Relaxed point defects in Sr2ZnP2 (Cmc21)

Each is one defect in a periodic cell, named by the atoms that it adds and removes. Nearby atoms may have rearranged, and its site needn't be the most stable one. Unless it was free, the lattice is the bulk crystal's, which may come from another functional.

Sr in place of one P atom (P19Sr21Zn10, charge -1), loosely relaxed in r2SCAN+rVV10:
50
Lattice="-2.0985 -8.0467 -7.3947 2.0985 -8.0467 7.3947 -8.3941 0 7.3947" pbc="T T T"
Sr -2.11 -8.35 -3.644
Zn -4.256 -6.257 -2.467
Sr -2.152 -11.223 -1.376
P -4.165 -9.032 -1.407
Sr -2.115 -7.042 -0.166
Sr -6.279 -7.45 -0.005
Zn -2.107 -2.816 0.46
Sr 0.066 -13.01 1.029
Zn -0.094 -9.483 1.003
Zn -4.101 -9.478 1.086
Zn -8.326 -9.5 1.229
P -2.018 -10.767 1.645
P -6.256 -10.658 1.779
P -4.252 -2.666 1.841
P 0.061 -2.645 1.849
P -8.413 -7.058 2.05
P -4.155 -7.059 2.209
P -0.003 -7.033 2.227
P -1.993 -14.748 2.326
Sr -4.202 -12.767 2.389
Sr -6.367 -4.725 2.555
Sr -2.134 -4.777 2.698
Sr -2.093 -8.663 3.706
Sr -6.309 -8.428 3.733
Sr -4.076 -0.449 3.755
Sr -0.129 -12.206 4.049
Zn -0.028 -6.474 4.703
Zn -6.404 -14.701 4.864
Zn -8.385 -6.255 4.928
Zn -4.04 -6.602 4.964
P -4.464 -13.462 5.307
P -6.052 -5.458 5.393
P -8.481 -13.585 5.481
P -2.009 -5.504 5.6
P -0.04 -9.642 5.762
Sr -6.321 -11.227 5.926
P -8.423 -8.959 5.942
P -6.266 -1.043 5.904
P -4.17 -9.026 5.951
Sr -4.09 -3.3 6.226
Sr -7.985 -3.504 6.441
Sr -2.545 -11.554 6.481
Sr 1.85 -8.038 7.45
Sr -1.865 -7.792 7.54
Sr -6.268 -7.495 7.456
Zn -4.233 -9.553 8.663
P -6.394 -10.752 9.002
P -4.195 -7.137 9.637
Sr -6.239 -4.758 9.953
Sr -6.338 -8.691 11.121

Sr in place of one P atom (P19Sr21Zn10, charge +2, atomic moments summing to 0.4 μB), loosely relaxed in r2SCAN+rVV10:
50
Lattice="-2.0985 -8.0467 -7.3947 2.0985 -8.0467 7.3947 -8.3941 0 7.3947" pbc="T T T"
Sr -2.1 -8.426 -3.647
Zn -4.323 -6.415 -2.488
Sr -2.174 -11.193 -1.363
P -4.173 -8.937 -1.416
Sr -2.07 -7.261 -0.065
Sr -6.321 -7.47 0.057
Zn -2.124 -2.214 0.863
Sr 0.058 -12.97 0.963
Zn -0.038 -9.531 1.032
Zn -4.135 -9.463 1.135
Zn -8.339 -9.553 1.179
P -2.026 -10.73 1.658
P -6.262 -10.659 1.755
P -4.219 -2.687 1.857
P 0.012 -2.702 1.862
P -8.453 -7.015 2.142
P -4.156 -7.069 2.236
P 0.006 -7.02 2.238
P -1.982 -14.755 2.383
Sr -4.195 -12.737 2.447
Sr -6.354 -4.748 2.537
Sr -2.164 -4.8 2.667
Sr -6.316 -8.471 3.741
Sr -2.066 -8.644 3.764
Sr -4.111 -0.495 3.773
Sr -0.104 -12.206 3.899
Zn -0.004 -6.249 4.558
Zn -6.353 -14.704 4.845
Zn -4.086 -6.583 4.877
Zn -8.393 -6.349 4.89
P -4.386 -13.467 5.368
P -6.105 -5.44 5.383
P -8.438 -13.604 5.457
P -2.008 -5.485 5.528
P -0.021 -9.803 5.878
P -6.276 -1.054 5.945
Sr -6.302 -11.222 5.967
P -8.405 -9.006 5.955
P -4.166 -9.015 5.981
Sr -4.098 -3.313 6.208
Sr -8.024 -3.505 6.424
Sr -2.522 -11.47 6.472
Sr 1.92 -7.958 7.427
Sr -1.932 -7.657 7.55
Sr -6.277 -7.474 7.455
Zn -4.239 -9.52 8.616
P -6.372 -10.764 9.046
P -4.182 -7.158 9.651
Sr -6.18 -4.754 9.922
Sr -6.333 -8.676 11.148

Sr in place of one P atom (P19Sr21Zn10, charge +4, atomic moments summing to 0.3 μB), relaxed in r2SCAN+rVV10:
50
Lattice="-2.0985 -8.0467 -7.3947 2.0985 -8.0467 7.3947 -8.3941 0 7.3947" pbc="T T T"
Sr -2.127 -8.497 -3.679
Zn -4.465 -6.604 -2.568
Sr -2.191 -11.179 -1.388
P -4.198 -8.873 -1.43
Sr -2.093 -7.295 0.009
Sr -6.393 -7.467 0.123
Zn -2.122 -2.255 0.812
Sr 0.02 -12.941 0.913
Zn -8.353 -9.757 1.053
Zn -4.149 -9.456 1.122
Zn -0.023 -9.474 1.07
P -2.019 -10.697 1.617
P -6.26 -10.691 1.688
P -4.208 -2.695 1.799
P 0.013 -2.721 1.832
P -4.172 -7.07 2.246
P 0.007 -7.013 2.235
P -8.491 -6.837 2.348
P -1.971 -14.731 2.439
Sr -4.183 -12.723 2.463
Sr -6.327 -4.698 2.528
Sr -2.17 -4.802 2.665
Sr -6.231 -8.595 3.69
Sr -0.067 -12.148 3.819
Sr -2.058 -8.644 3.767
Sr -4.188 -0.599 3.764
Zn -0.005 -6.247 4.559
Zn -6.327 -14.688 4.824
Zn -8.139 -6.639 4.775
Zn -4.113 -6.615 4.866
P -4.347 -13.471 5.404
P -6.158 -5.424 5.385
P -8.427 -13.602 5.455
P -2.023 -5.485 5.526
P -0.013 -9.825 5.848
P -8.411 -8.901 5.91
Sr -6.294 -11.214 5.984
P -4.171 -8.992 5.975
P -6.282 -1.064 5.977
Sr -4.093 -3.339 6.173
Sr -2.525 -11.419 6.413
Sr -8.043 -3.488 6.398
Sr 1.921 -7.966 7.436
Sr -6.258 -7.458 7.469
Sr -1.926 -7.656 7.554
Zn -4.247 -9.516 8.588
P -6.389 -10.737 9.026
P -4.166 -7.152 9.67
Sr -6.175 -4.774 9.929
Sr -6.332 -8.666 11.166

Sr in place of one P atom (P19Sr21Zn10, charge -2, atomic moments summing to 0.3 μB), loosely relaxed in r2SCAN+rVV10:
50
Lattice="-2.0985 -8.0467 -7.3947 2.0985 -8.0467 7.3947 -8.3941 0 7.3947" pbc="T T T"
Sr -2.106 -8.337 -3.626
Zn -4.247 -6.192 -2.494
Sr -2.143 -11.236 -1.388
P -4.171 -9.057 -1.397
Sr -2.103 -7.06 -0.179
Sr -6.276 -7.451 0.001
Zn -2.112 -2.863 0.435
Zn -0.09 -9.519 0.973
Sr 0.074 -12.988 1.057
Zn -4.099 -9.487 1.076
Zn -8.329 -9.503 1.238
P -2.018 -10.773 1.625
P -6.259 -10.661 1.791
P -4.258 -2.657 1.846
P 0.061 -2.635 1.863
P -8.415 -7.056 2.056
P -4.15 -7.069 2.216
P -0.002 -6.995 2.24
P -1.999 -14.766 2.312
Sr -4.187 -12.759 2.404
Sr -6.411 -4.682 2.602
Sr -2.142 -4.777 2.7
Sr -2.069 -8.682 3.703
Sr -6.322 -8.415 3.74
Sr -4.067 -0.44 3.76
Sr -0.075 -12.173 4.084
Zn -0.023 -6.448 4.693
Zn -6.419 -14.721 4.866
Zn -8.391 -6.213 4.916
Zn -4.031 -6.613 4.971
P -4.481 -13.475 5.305
P -6.037 -5.467 5.404
P -8.477 -13.598 5.507
P -2.008 -5.497 5.597
P -0.041 -9.641 5.764
Sr -6.34 -11.235 5.915
P -8.427 -8.991 5.935
P -4.173 -9.026 5.94
P -6.26 -1.046 5.899
Sr -4.09 -3.31 6.235
Sr -7.956 -3.513 6.45
Sr -2.566 -11.551 6.479
Sr 1.846 -8.04 7.442
Sr -6.292 -7.505 7.444
Sr -1.862 -7.796 7.522
Zn -4.232 -9.536 8.649
P -6.382 -10.727 8.934
P -4.205 -7.138 9.637
Sr -6.242 -4.754 9.982
Sr -6.356 -8.729 11.121

Zn in place of one P atom (P19Sr20Zn11, charge +1, atomic moments summing to 0.7 μB), relaxed in r2SCAN+rVV10:
50
Lattice="-2.0985 -8.0467 -7.3947 2.0985 -8.0467 7.3947 -8.3941 0 7.3947" pbc="T T T"
Sr -2.089 -8.599 -3.677
Zn -4.214 -6.589 -2.606
P -2.104 -5.441 -2.029
P -4.227 -9.046 -1.505
Sr -2.112 -11.378 -1.282
Sr -6.331 -7.53 0.019
Sr -2.097 -7.535 -0.01
Sr 0.021 -15.456 0.084
Zn -4.205 -9.597 1.013
Zn 0.019 -9.588 1.01
Zn -8.422 -9.584 1.068
Zn -2.109 -1.462 1.194
P -6.297 -10.698 1.633
P -2.087 -10.707 1.608
P -4.182 -2.643 1.657
P -0.01 -2.637 1.664
P 0.014 -7.05 2.146
P -2.11 -15.118 2.241
P -8.391 -7.05 2.225
P -4.194 -7.051 2.17
Sr -6.287 -4.735 2.431
Sr -2.089 -4.725 2.391
Sr -4.179 -12.747 2.479
Sr 0.009 -12.73 2.501
Sr -2.107 -8.587 3.61
Sr -6.256 -8.606 3.69
Sr -4.247 -0.56 3.718
Zn -6.328 -14.56 4.745
Zn -8.375 -6.571 4.749
Zn -4.161 -6.486 4.683
Zn 0.003 -6.484 4.658
P -8.412 -13.447 5.326
P -6.267 -5.439 5.329
P -2.086 -5.39 5.295
P -4.228 -13.486 5.371
P -4.061 -9.083 5.893
Zn 0.007 -9.053 5.924
P -8.361 -9.045 5.874
P -6.421 -1.003 5.916
Sr -6.307 -11.383 6.105
Sr -4.206 -3.35 6.134
Sr -2.145 -11.521 6.18
Sr -8.348 -3.477 6.192
Sr -6.248 -7.524 7.376
Sr -2.133 -7.4 7.458
Zn -4.172 -9.633 8.393
P -6.27 -10.714 9
P -4.199 -7.018 9.607
Sr -6.285 -4.717 9.816
Sr -6.271 -8.594 11.011

Zn in place of one P atom (P19Sr20Zn11, charge +3), relaxed in r2SCAN+rVV10:
50
Lattice="-2.0985 -8.0467 -7.3947 2.0985 -8.0467 7.3947 -8.3941 0 7.3947" pbc="T T T"
Sr -2.033 -8.623 -3.661
Zn -4.202 -6.639 -2.542
P -2.107 -5.381 -2.034
P -4.205 -9.023 -1.516
Sr -2.122 -11.366 -1.213
Sr -6.336 -7.542 0.016
Sr -2.078 -7.517 -0.011
Zn 0.017 -9.636 0.993
Zn -8.398 -9.574 1.057
Zn -4.193 -9.547 1.059
P -4.155 -2.582 1.54
P -0.05 -2.586 1.54
Zn -2.112 -1.395 1.548
P -6.282 -10.686 1.617
P -2.078 -10.68 1.673
P -4.192 -7.062 2.147
P 0.019 -7.009 2.148
P -2.113 -15.151 2.202
P -8.381 -7.045 2.231
Sr -2.126 -4.717 2.285
Sr -6.283 -4.727 2.408
Sr 0.015 -12.759 2.472
Sr -4.185 -12.742 2.459
Sr -6.248 -8.623 3.699
Sr -2.086 -8.537 3.652
Sr -4.298 -0.561 3.747
Zn 0.002 -6.158 4.403
Zn -4.152 -6.491 4.617
Zn -6.356 -14.573 4.725
Zn -8.36 -6.566 4.737
P -8.444 -13.481 5.323
P -4.265 -13.548 5.322
P -6.211 -5.471 5.298
P -2.066 -5.417 5.261
P -8.36 -9.054 5.893
P -4.071 -9.095 5.899
P -6.434 -1.02 5.908
Sr -2.291 -11.594 6.092
Sr -6.325 -11.399 6.12
Sr -8.206 -3.545 6.11
Sr -4.157 -3.345 6.13
Zn -0.018 -9.415 6.316
Sr -6.256 -7.529 7.374
Sr -8.325 -15.468 7.49
Sr -2.194 -7.389 7.468
Zn -4.198 -9.597 8.404
P -6.277 -10.696 9.039
P -4.223 -7.027 9.606
Sr -6.243 -4.68 9.774
Sr -6.312 -8.558 11.044

Zn in place of one P atom (P19Sr20Zn11, charge -1), relaxed in r2SCAN+rVV10:
50
Lattice="-2.0985 -8.0467 -7.3947 2.0985 -8.0467 7.3947 -8.3941 0 7.3947" pbc="T T T"
Sr -2.127 -8.56 -3.677
Zn -4.207 -6.518 -2.61
P -2.096 -5.459 -1.974
P -4.235 -9.029 -1.497
Sr -2.109 -11.372 -1.365
Sr -6.345 -7.52 0.018
Sr -2.097 -7.542 0.011
Sr -0.068 -15.442 0.076
Zn -2.108 -1.57 0.938
Zn -4.216 -9.586 0.999
Zn 0.017 -9.576 0.992
Zn -8.452 -9.576 1.093
P -2.108 -10.698 1.545
P -6.303 -10.685 1.633
P -4.202 -2.672 1.753
P 0.013 -2.666 1.755
P 0.019 -7.016 2.111
P -8.409 -7.036 2.232
P -4.203 -7.042 2.18
P -2.112 -15.003 2.3
Sr -6.306 -4.73 2.433
Sr -2.073 -4.734 2.447
Sr -4.185 -12.724 2.494
Sr -0.001 -12.635 2.587
Sr -2.053 -8.606 3.609
Sr -6.262 -8.594 3.697
Sr -4.215 -0.526 3.727
Zn -4.158 -6.498 4.72
Zn -6.328 -14.543 4.769
Zn -8.388 -6.556 4.771
Zn 0 -6.645 4.852
P -8.382 -13.401 5.336
P -6.291 -5.422 5.333
P -2.123 -5.354 5.331
P -4.216 -13.448 5.399
Zn 0.015 -9.131 5.816
P -4.058 -9.053 5.895
P -8.363 -9.043 5.862
P -6.432 -0.983 5.934
Sr -6.29 -11.358 6.104
Sr -4.238 -3.316 6.102
Sr -2.086 -11.464 6.23
Sr -8.411 -3.441 6.236
Sr -6.247 -7.514 7.381
Sr -2.046 -7.423 7.442
Zn -4.15 -9.605 8.444
P -6.265 -10.698 8.98
P -4.178 -7.023 9.603
Sr -6.293 -4.732 9.848
Sr -6.315 -8.597 11.026

Zn in place of one P atom (P19Sr20Zn11, charge -3), relaxed in r2SCAN+rVV10:
50
Lattice="-2.0985 -8.0467 -7.3947 2.0985 -8.0467 7.3947 -8.3941 0 7.3947" pbc="T T T"
Sr -2.075 -8.438 -3.599
Zn -4.121 -6.189 -2.615
Zn -2.083 -5.175 -1.8
P -4.184 -9.237 -1.448
Sr -2.101 -11.443 -1.285
Sr -6.204 -7.486 -0.045
Sr -2.088 -7.549 -0.038
Zn -4.199 -9.685 0.999
Zn -0.006 -9.731 0.97
Zn -8.369 -9.483 1.104
Zn -2.11 -1.462 1.098
P -2.1 -10.774 1.641
P -6.302 -10.721 1.704
P -4.219 -2.616 1.74
P 0.036 -2.571 1.762
P -2.113 -15.115 2.095
P -8.349 -7.062 2.088
P -4.199 -7.093 2.229
P 0 -7.11 2.22
Sr -2.083 -4.758 2.249
Sr -4.183 -12.8 2.442
Sr -6.3 -4.721 2.495
Sr 0.02 -12.783 2.559
Sr -2.097 -8.675 3.69
Sr -6.363 -8.554 3.742
Sr -4.112 -0.472 3.753
Zn -6.332 -14.596 4.733
Zn -0.012 -6.58 4.745
Zn -4.159 -6.519 4.72
Zn -8.431 -6.152 4.808
P -8.413 -13.485 5.288
P -4.29 -13.453 5.298
P -2.087 -5.416 5.273
P -6.195 -5.403 5.37
P -8.396 -9.253 5.938
P -4.215 -9.045 5.898
P 0 -9.021 5.908
P -6.27 -0.997 5.879
Sr -6.31 -11.427 6.129
Sr -4.185 -3.345 6.138
Sr -2.171 -11.35 6.243
Sr -8.351 -3.254 6.265
Sr -2.122 -7.487 7.348
Sr -8.385 -15.509 7.391
Sr -6.384 -7.529 7.365
Zn -4.209 -9.535 8.491
P -6.267 -10.742 9.014
P -4.219 -7.089 9.564
Sr -6.321 -4.742 9.805
Sr -6.316 -8.673 11.09

Zn in place of one P atom (P19Sr20Zn11, charge +2, atomic moments summing to 0.4 μB), relaxed in r2SCAN+rVV10:
50
Lattice="-2.0985 -8.0467 -7.3947 2.0985 -8.0467 7.3947 -8.3941 0 7.3947" pbc="T T T"
Sr -2.073 -8.61 -3.67
Zn -4.204 -6.604 -2.574
P -2.108 -5.394 -2.071
P -4.218 -9.039 -1.515
Sr -2.107 -11.372 -1.278
Sr -6.332 -7.537 0.008
Sr -2.093 -7.509 -0.024
Zn -4.197 -9.582 1.014
Zn 0.009 -9.567 1.013
Zn -8.401 -9.604 1.063
Zn -2.106 -1.483 1.283
P -6.284 -10.697 1.631
P -2.077 -10.694 1.626
P -4.183 -2.646 1.645
P -0.005 -2.639 1.664
P 0.013 -7.047 2.149
P -2.113 -15.169 2.161
P -8.373 -7.059 2.231
P -4.209 -7.043 2.159
Sr 0.014 -12.768 2.429
Sr -6.301 -4.721 2.445
Sr -2.091 -4.723 2.399
Sr -4.179 -12.741 2.472
Sr -2.146 -8.549 3.601
Sr -6.253 -8.621 3.7
Sr -4.256 -0.566 3.723
Zn 0.001 -6.464 4.618
Zn -6.324 -14.554 4.74
Zn -8.37 -6.57 4.745
Zn -4.175 -6.469 4.669
P -8.418 -13.476 5.343
P -4.222 -13.509 5.345
P -6.261 -5.443 5.33
P -2.081 -5.413 5.3
P -4.064 -9.1 5.896
P -8.36 -9.034 5.878
P -6.421 -1.022 5.905
Zn -0.012 -8.948 5.99
Sr -6.315 -11.386 6.101
Sr -4.2 -3.353 6.136
Sr -2.193 -11.539 6.183
Sr -8.302 -3.495 6.216
Sr -6.251 -7.523 7.379
Sr -8.304 -15.478 7.492
Sr -2.204 -7.407 7.474
Zn -4.189 -9.652 8.391
P -6.293 -10.705 9.01
P -4.202 -7.015 9.613
Sr -6.27 -4.713 9.827
Sr -6.249 -8.575 11.003

Zn in place of one P atom (P19Sr20Zn11, charge -2, atomic moments summing to 0.3 μB), relaxed in r2SCAN+rVV10:
50
Lattice="-2.0985 -8.0467 -7.3947 2.0985 -8.0467 7.3947 -8.3941 0 7.3947" pbc="T T T"
Sr -2.087 -8.477 -3.63
Zn -4.156 -6.277 -2.657
Zn -2.091 -5.236 -1.801
P -4.187 -9.169 -1.46
Sr -2.101 -11.418 -1.288
Sr 0.002 -15.519 0.004
Sr -6.228 -7.482 -0.027
Sr -2.09 -7.518 -0.03
Zn -4.192 -9.659 0.998
Zn -0.001 -9.679 0.986
Zn -8.37 -9.495 1.11
Zn -2.109 -1.486 1.089
P -2.089 -10.762 1.641
P -6.294 -10.719 1.681
P -4.216 -2.624 1.73
P 0.039 -2.59 1.741
P -2.114 -15.111 2.122
P -8.354 -7.064 2.125
P -4.193 -7.082 2.215
P 0.004 -7.09 2.214
Sr -2.079 -4.743 2.275
Sr -4.197 -12.795 2.43
Sr -6.282 -4.731 2.47
Sr 0.015 -12.798 2.565
Sr -2.093 -8.654 3.685
Sr -6.321 -8.578 3.73
Sr -4.144 -0.491 3.738
Zn -6.335 -14.591 4.743
Zn -0.012 -6.564 4.749
Zn -4.158 -6.512 4.723
Zn -8.417 -6.284 4.773
P -8.417 -13.474 5.308
P -4.288 -13.454 5.307
P -2.087 -5.405 5.288
P -6.216 -5.409 5.351
P -8.391 -9.172 5.931
P -4.204 -9.045 5.904
P -0.004 -9.039 5.909
P -6.275 -0.987 5.89
Sr -6.317 -11.405 6.134
Sr -4.184 -3.335 6.13
Sr -2.182 -11.358 6.237
Sr -8.339 -3.272 6.25
Sr -6.345 -7.516 7.377
Sr -2.116 -7.485 7.36
Zn -4.209 -9.539 8.506
P -6.281 -10.74 9.04
P -4.217 -7.085 9.573
Sr -6.308 -4.737 9.821
Sr -6.316 -8.651 11.096

One Zn vacancy (P40Sr40Zn19, charge -2), relaxed in r2SCAN+rVV10:
99
Lattice="0 0 -14.7893 10.4926 8.0467 -7.3947 10.4926 -8.0467 -7.3947" pbc="T T T"
P 18.885 1.003 -27.347
Sr 16.788 -0.558 -25.848
Zn 18.887 1.54 -24.821
Zn 14.663 1.458 -24.712
P 16.777 2.632 -24.173
P 14.693 -1.01 -23.639
P 18.898 -0.983 -23.633
Sr 14.674 4.698 -23.421
Sr 12.577 -3.31 -23.348
Sr 10.497 -7.503 -22.13
Sr 12.429 0.302 -22.055
Sr 16.777 0.532 -22.127
Zn 14.744 -1.619 -21.054
Zn 18.923 -1.535 -21.091
P 8.233 -2.714 -20.453
P 12.759 -2.713 -20.451
P 16.876 -2.664 -20.478
P 10.499 5.429 -20.51
P 14.694 1.008 -19.951
P 18.906 1.012 -19.943
Sr 10.496 -4.576 -19.776
P 10.497 1.204 -19.849
Sr 14.768 -4.749 -19.686
Sr 8.388 3.34 -19.744
Sr 12.608 3.34 -19.746
Sr 8.446 -0.547 -18.504
Sr 12.549 -0.544 -18.502
Sr 10.497 7.516 -18.452
Sr 16.792 -0.547 -18.449
Zn 10.495 1.66 -17.463
Zn 6.309 1.546 -17.441
Zn 14.689 1.545 -17.441
Zn 18.894 1.543 -17.417
P 10.496 -5.376 -16.86
P 4.19 2.669 -16.822
P 8.372 2.717 -16.795
P 12.622 2.714 -16.798
P 16.803 2.667 -16.822
P 6.3 -0.978 -16.274
P 10.497 -0.99 -16.276
P 14.694 -0.982 -16.274
P 2.1 -1.004 -16.245
P 18.893 -1.005 -16.246
Sr 8.388 -3.313 -16.102
Sr 12.605 -3.313 -16.104
Sr 6.287 4.727 -15.994
Sr 10.497 4.734 -15.994
Sr 14.707 4.725 -15.995
Sr 10.497 -7.444 -14.764
Sr 4.205 0.572 -14.762
Sr 8.406 0.581 -14.792
Sr 12.589 0.58 -14.792
Sr 16.79 0.569 -14.762
Zn 6.309 -1.514 -13.76
Zn 10.496 -1.527 -13.773
Zn 14.686 -1.519 -13.76
Zn 2.114 -1.507 -13.702
Zn 18.885 -1.514 -13.705
P 8.394 -2.676 -13.196
P 12.599 -2.677 -13.196
P 4.217 -2.637 -13.132
P 16.779 -2.639 -13.132
P 10.497 5.383 -13.079
P 2.11 1.005 -12.559
P 6.313 0.982 -12.563
P 10.498 0.996 -12.609
P 14.682 0.981 -12.564
Sr 6.305 -4.714 -12.338
Sr 10.497 -4.671 -12.286
Sr 14.692 -4.715 -12.338
Sr 8.426 3.281 -12.253
Sr 12.569 3.28 -12.252
Sr 4.206 -0.556 -11.057
Sr 8.376 -0.612 -11.122
Sr 12.617 -0.613 -11.122
Sr 10.498 7.491 -11.041
Zn 10.496 1.36 -9.985
Zn 2.105 1.541 -10.032
Zn 6.331 1.458 -9.923
P 10.497 -5.398 -9.386
P 4.216 2.632 -9.385
P 8.415 2.562 -9.324
P 12.578 2.561 -9.324
P 10.496 -1.041 -9.122
P 2.095 -0.983 -8.844
P 6.298 -1.011 -8.848
Sr 8.416 -3.311 -8.56
Sr 6.32 4.696 -8.631
Sr 10.497 4.662 -8.605
Sr 8.563 0.302 -7.266
Sr 4.217 0.534 -7.337
Zn 6.247 -1.622 -6.269
Zn 2.071 -1.535 -6.303
P 4.117 -2.665 -5.689
P 2.09 1.013 -5.154
P 6.302 1.01 -5.16
Sr 6.226 -4.75 -4.898
Sr 4.203 -0.545 -3.66
Zn 2.099 1.543 -2.625
